Relaxed structures: Fm-3m MgO(100) on R-3m RbLuO2(0001)

9 cells of MgO(100) on 8 of RbLuO2(0001), with [01-3] along [11-20]; the film is strained by +3.3% and −3.5% in the plane and +0.4% along its normal. The learned potential PET-MAD placed the film on the substrate, for up to three pairs of terminations. DFT then relaxed up to 6 Å on each side of the interface, with the rest of the substrate held and the rest of the film rigid, and the same atoms of each slab alone.

The interface (24 Lu, 81 Mg, 129 O and 24 Rb atoms), relaxed in r2SCAN+rVV10:
258
Lattice="3.3664 -5.8308 0 11.7826 2.9154 0 0 0 53.76" pbc="T T F"
Rb 4.957 -2.971 7.221
Rb 11.69 -2.971 7.221
Rb 3.274 -0.056 7.221
Rb 10.007 -0.056 7.221
O 6.679 -3.917 9.101
O 4.996 -1.001 9.101
O 11.729 -1.001 9.101
O 10.046 1.914 9.101
O 3.402 -3.865 9.181
O 10.135 -3.865 9.181
O 1.719 -0.95 9.181
O 8.452 -0.95 9.181
Lu 6.741 -1.937 10.181
Lu 13.474 -1.937 10.181
Lu 5.058 0.978 10.181
Lu 11.791 0.978 10.181
Lu 5.034 -4.866 10.285
Lu 3.351 -1.951 10.285
Lu 10.084 -1.951 10.285
Lu 8.401 0.964 10.285
O 5.065 -2.906 11.409
O 8.39 -2.93 11.373
O 11.798 -2.906 11.409
O 3.382 0.009 11.409
O 6.707 -0.015 11.373
O 10.114 0.009 11.409
O 13.44 -0.015 11.373
O 11.756 2.901 11.373
Rb 3.366 -3.887 13.458
Rb 6.733 -3.887 13.458
Rb 10.099 -3.887 13.458
Rb 1.683 -0.972 13.458
Rb 5.05 -0.972 13.458
Rb 8.416 -0.972 13.458
Rb 11.783 -0.972 13.458
Rb 10.099 1.944 13.458
O 5.05 -4.859 15.57
O 3.366 -1.944 15.57
O 6.733 -1.944 15.57
O 10.099 -1.944 15.57
O 13.466 -1.944 15.57
O 5.05 0.972 15.57
O 8.416 0.972 15.57
O 11.783 0.972 15.57
Lu 1.683 -2.915 16.681
Lu 5.05 -2.915 16.681
Lu 8.416 -2.915 16.681
Lu 11.783 -2.915 16.681
Lu 0 0 16.681
Lu 3.366 0 16.681
Lu 6.733 0 16.681
Lu 10.099 0 16.681
O 3.366 -3.887 17.792
O 6.733 -3.887 17.792
O 10.099 -3.887 17.792
O 1.683 -0.972 17.792
O 5.05 -0.972 17.792
O 8.416 -0.972 17.792
O 11.783 -0.972 17.792
O 10.099 1.944 17.792
Rb 5.05 -4.859 19.903
Rb 3.366 -1.944 19.903
Rb 6.733 -1.944 19.903
Rb 10.099 -1.944 19.903
Rb 13.466 -1.944 19.903
Rb 5.05 0.972 19.903
Rb 8.416 0.972 19.903
Rb 11.783 0.972 19.903
O 3.395 -5.816 22.044
O 1.711 -2.9 22.044
O 5.026 -2.931 21.998
O 8.445 -2.901 22.045
O 11.758 -2.931 21.998
O 3.342 -0.015 21.997
O 6.761 0.016 22.044
O 10.076 -0.015 21.997
Lu 6.744 -3.884 23.073
Lu 5.06 -0.966 23.072
Lu 11.793 -0.967 23.072
Lu 10.11 1.949 23.072
Lu 3.352 -3.897 23.199
Lu 10.083 -3.899 23.199
Lu 1.666 -0.983 23.192
Lu 8.401 -0.982 23.193
O 6.692 -1.969 24.177
O 13.423 -1.97 24.179
O 5.004 0.943 24.183
O 11.739 0.945 24.181
O 5.105 -4.828 24.275
O 3.422 -1.914 24.274
O 10.155 -1.912 24.275
O 8.472 1.002 24.274
Rb 5.181 -2.835 26.081
Rb 11.893 -2.848 26.081
Rb 3.438 0.044 26.08
Rb 10.195 0.058 26.078
O 5.85 -4.34 29.639
O 5.659 -1.428 29.648
O 11.645 -1.426 29.64
O 8.471 1.493 29.644
O 2.857 -4.34 29.668
O 8.84 -4.342 29.666
Mg 4.254 -2.883 29.709
Mg 7.258 -2.882 29.692
Mg 10.238 -2.883 29.697
Mg 13.244 -2.883 29.705
O 2.673 -1.422 29.654
O 8.657 -1.423 29.662
Mg 1.075 0.033 29.686
Mg 4.077 0.033 29.714
Mg 7.063 0.033 29.678
Mg 10.056 0.033 29.716
Mg 13.053 0.033 29.681
O 11.457 1.488 29.658
Mg 2.856 -4.34 31.785
Mg 5.849 -4.34 31.783
Mg 8.844 -4.34 31.785
O 4.261 -2.882 31.79
O 7.25 -2.883 31.787
O 10.247 -2.882 31.788
O 13.235 -2.883 31.789
Mg 2.666 -1.424 31.784
Mg 5.666 -1.425 31.784
Mg 8.652 -1.424 31.785
Mg 11.649 -1.425 31.784
O 1.082 0.034 31.785
O 4.072 0.033 31.791
O 7.065 0.033 31.784
O 10.058 0.033 31.791
O 13.049 0.033 31.785
Mg 8.465 1.491 31.783
Mg 11.463 1.49 31.785
O 2.857 -4.34 33.89
O 5.849 -4.34 33.89
O 8.842 -4.34 33.889
Mg 4.26 -2.882 33.894
Mg 7.252 -2.883 33.894
Mg 10.245 -2.882 33.894
Mg 13.236 -2.883 33.894
O 2.669 -1.425 33.89
O 5.663 -1.424 33.89
O 8.654 -1.425 33.889
O 11.647 -1.425 33.89
Mg 1.08 0.033 33.894
Mg 4.072 0.033 33.894
Mg 7.065 0.033 33.893
Mg 10.057 0.033 33.894
Mg 13.05 0.033 33.894
O 8.467 1.49 33.89
O 11.46 1.491 33.89
Mg 2.857 -4.34 35.995
Mg 5.849 -4.34 35.995
Mg 8.842 -4.34 35.995
O 4.26 -2.882 35.995
O 7.252 -2.882 35.995
O 10.244 -2.882 35.995
O 13.237 -2.882 35.995
Mg 2.67 -1.425 35.995
Mg 5.662 -1.425 35.995
Mg 8.655 -1.425 35.995
Mg 11.647 -1.425 35.995
O 1.08 0.033 35.995
O 4.073 0.033 35.995
O 7.065 0.033 35.995
O 10.057 0.033 35.995
O 13.05 0.033 35.995
Mg 8.468 1.491 35.995
Mg 11.46 1.491 35.995
O 2.857 -4.34 38.096
O 5.849 -4.34 38.096
O 8.842 -4.34 38.096
Mg 4.26 -2.882 38.096
Mg 7.252 -2.882 38.096
Mg 10.244 -2.882 38.096
Mg 13.237 -2.882 38.096
O 2.67 -1.425 38.096
O 5.662 -1.425 38.096
O 8.655 -1.425 38.096
O 11.647 -1.425 38.096
Mg 1.08 0.033 38.096
Mg 4.073 0.033 38.096
Mg 7.065 0.033 38.096
Mg 10.057 0.033 38.096
Mg 13.05 0.033 38.096
O 8.468 1.491 38.096
O 11.46 1.491 38.096
Mg 2.857 -4.34 40.196
Mg 5.849 -4.34 40.196
Mg 8.842 -4.34 40.196
O 4.26 -2.882 40.196
O 7.252 -2.882 40.196
O 10.244 -2.882 40.196
O 13.237 -2.882 40.196
Mg 2.67 -1.425 40.196
Mg 5.662 -1.425 40.196
Mg 8.655 -1.425 40.196
Mg 11.647 -1.425 40.196
O 1.08 0.033 40.196
O 4.073 0.033 40.196
O 7.065 0.033 40.196
O 10.057 0.033 40.196
O 13.05 0.033 40.196
Mg 8.468 1.491 40.196
Mg 11.46 1.491 40.196
O 2.856 -4.341 42.282
O 5.848 -4.341 42.282
O 8.841 -4.341 42.282
Mg 4.256 -2.881 42.3
Mg 7.248 -2.881 42.3
Mg 10.241 -2.881 42.3
Mg 13.233 -2.881 42.3
O 2.669 -1.425 42.282
O 5.661 -1.425 42.282
O 8.654 -1.425 42.282
O 11.646 -1.425 42.282
Mg 1.077 0.035 42.3
Mg 4.069 0.035 42.3
Mg 7.061 0.035 42.3
Mg 10.054 0.035 42.3
Mg 13.046 0.035 42.3
O 8.467 1.49 42.282
O 11.459 1.49 42.282
Mg 2.854 -4.341 44.397
Mg 5.847 -4.341 44.397
Mg 8.839 -4.341 44.397
O 4.257 -2.883 44.378
O 7.249 -2.883 44.378
O 10.241 -2.883 44.378
O 13.234 -2.883 44.378
Mg 2.667 -1.426 44.397
Mg 5.66 -1.426 44.397
Mg 8.652 -1.426 44.397
Mg 11.645 -1.426 44.397
O 1.077 0.032 44.378
O 4.07 0.032 44.378
O 7.062 0.032 44.378
O 10.055 0.032 44.378
O 13.047 0.032 44.378
Mg 8.465 1.49 44.397
Mg 11.458 1.49 44.397
O 2.855 -4.34 46.504
O 5.847 -4.34 46.504
O 8.84 -4.34 46.504
Mg 4.256 -2.882 46.488
Mg 7.249 -2.882 46.488
Mg 10.241 -2.882 46.488
Mg 13.234 -2.882 46.488
O 2.668 -1.425 46.504
O 5.66 -1.425 46.504
O 8.653 -1.425 46.504
O 11.645 -1.425 46.504
Mg 1.077 0.033 46.488
Mg 4.069 0.033 46.488
Mg 7.062 0.033 46.488
Mg 10.054 0.033 46.488
Mg 13.047 0.033 46.488
O 8.466 1.491 46.504
O 11.458 1.491 46.504

The strained slab of Fm-3m MgO(100) alone (81 Mg and 81 O atoms), relaxed in r2SCAN+rVV10:
162
Lattice="3.3664 -5.8308 0 11.7826 2.9154 0 0 0 30.24" pbc="T T F"
O 2.859 -4.341 6.682
O 5.851 -4.341 6.682
O 8.843 -4.341 6.682
Mg 4.261 -2.883 6.723
Mg 7.254 -2.883 6.723
Mg 10.246 -2.883 6.723
Mg 13.238 -2.883 6.723
O 2.672 -1.425 6.682
O 5.664 -1.425 6.682
O 8.656 -1.425 6.682
O 11.649 -1.425 6.682
Mg 1.082 0.032 6.723
Mg 4.074 0.032 6.723
Mg 7.067 0.032 6.723
Mg 10.059 0.032 6.723
Mg 13.051 0.032 6.723
O 8.469 1.49 6.682
O 11.462 1.49 6.682
Mg 2.859 -4.341 8.806
Mg 5.851 -4.341 8.806
Mg 8.844 -4.341 8.806
O 4.261 -2.883 8.813
O 7.254 -2.883 8.813
O 10.246 -2.883 8.813
O 13.239 -2.883 8.813
Mg 2.672 -1.425 8.806
Mg 5.664 -1.425 8.806
Mg 8.656 -1.425 8.806
Mg 11.649 -1.425 8.806
O 1.082 0.032 8.813
O 4.074 0.032 8.813
O 7.067 0.032 8.813
O 10.059 0.032 8.813
O 13.052 0.032 8.813
Mg 8.47 1.49 8.806
Mg 11.462 1.49 8.806
O 2.859 -4.341 10.915
O 5.851 -4.341 10.915
O 8.844 -4.341 10.915
Mg 4.261 -2.883 10.915
Mg 7.254 -2.883 10.915
Mg 10.246 -2.883 10.915
Mg 13.239 -2.883 10.915
O 2.672 -1.425 10.915
O 5.664 -1.425 10.915
O 8.657 -1.425 10.915
O 11.649 -1.425 10.915
Mg 1.082 0.032 10.915
Mg 4.074 0.032 10.915
Mg 7.067 0.032 10.915
Mg 10.059 0.032 10.915
Mg 13.052 0.032 10.915
O 8.47 1.49 10.915
O 11.462 1.49 10.915
Mg 2.859 -4.341 13.019
Mg 5.851 -4.341 13.019
Mg 8.844 -4.341 13.019
O 4.262 -2.883 13.019
O 7.254 -2.883 13.019
O 10.246 -2.883 13.019
O 13.239 -2.883 13.019
Mg 2.672 -1.425 13.019
Mg 5.664 -1.425 13.019
Mg 8.657 -1.425 13.019
Mg 11.649 -1.425 13.019
O 1.082 0.032 13.019
O 4.075 0.032 13.019
O 7.067 0.032 13.019
O 10.059 0.032 13.019
O 13.052 0.032 13.019
Mg 8.47 1.49 13.019
Mg 11.462 1.49 13.019
O 2.859 -4.341 15.12
O 5.851 -4.341 15.12
O 8.844 -4.341 15.12
Mg 4.262 -2.883 15.12
Mg 7.254 -2.883 15.12
Mg 10.246 -2.883 15.12
Mg 13.239 -2.883 15.12
O 2.672 -1.425 15.12
O 5.664 -1.425 15.12
O 8.657 -1.425 15.12
O 11.649 -1.425 15.12
Mg 1.082 0.032 15.12
Mg 4.075 0.032 15.12
Mg 7.067 0.032 15.12
Mg 10.059 0.032 15.12
Mg 13.052 0.032 15.12
O 8.47 1.49 15.12
O 11.462 1.49 15.12
Mg 2.859 -4.341 17.221
Mg 5.851 -4.341 17.221
Mg 8.844 -4.341 17.221
O 4.262 -2.883 17.221
O 7.254 -2.883 17.221
O 10.246 -2.883 17.221
O 13.239 -2.883 17.221
Mg 2.672 -1.425 17.221
Mg 5.664 -1.425 17.221
Mg 8.657 -1.425 17.221
Mg 11.649 -1.425 17.221
O 1.082 0.032 17.221
O 4.075 0.032 17.221
O 7.067 0.032 17.221
O 10.059 0.032 17.221
O 13.052 0.032 17.221
Mg 8.47 1.49 17.221
Mg 11.462 1.49 17.221
O 2.858 -4.342 19.307
O 5.85 -4.342 19.307
O 8.843 -4.342 19.307
Mg 4.258 -2.882 19.325
Mg 7.25 -2.882 19.325
Mg 10.243 -2.882 19.325
Mg 13.235 -2.882 19.325
O 2.671 -1.426 19.307
O 5.663 -1.426 19.307
O 8.656 -1.426 19.307
O 11.648 -1.426 19.307
Mg 1.079 0.034 19.325
Mg 4.071 0.034 19.325
Mg 7.063 0.034 19.325
Mg 10.056 0.034 19.325
Mg 13.048 0.034 19.325
O 8.469 1.489 19.307
O 11.461 1.489 19.307
Mg 2.857 -4.342 21.422
Mg 5.849 -4.342 21.422
Mg 8.841 -4.342 21.422
O 4.259 -2.884 21.403
O 7.251 -2.884 21.403
O 10.244 -2.884 21.403
O 13.236 -2.884 21.403
Mg 2.67 -1.426 21.422
Mg 5.662 -1.426 21.422
Mg 8.654 -1.426 21.422
Mg 11.647 -1.426 21.422
O 1.079 0.032 21.403
O 4.072 0.032 21.403
O 7.064 0.032 21.403
O 10.057 0.032 21.403
O 13.049 0.032 21.403
Mg 8.467 1.489 21.422
Mg 11.46 1.489 21.422
O 2.857 -4.341 23.529
O 5.849 -4.341 23.529
O 8.842 -4.341 23.529
Mg 4.258 -2.883 23.512
Mg 7.251 -2.883 23.512
Mg 10.243 -2.883 23.512
Mg 13.236 -2.883 23.512
O 2.67 -1.426 23.529
O 5.662 -1.426 23.529
O 8.655 -1.426 23.529
O 11.647 -1.426 23.529
Mg 1.079 0.033 23.512
Mg 4.071 0.033 23.512
Mg 7.064 0.033 23.512
Mg 10.056 0.033 23.512
Mg 13.049 0.033 23.512
O 8.468 1.49 23.529
O 11.46 1.49 23.529
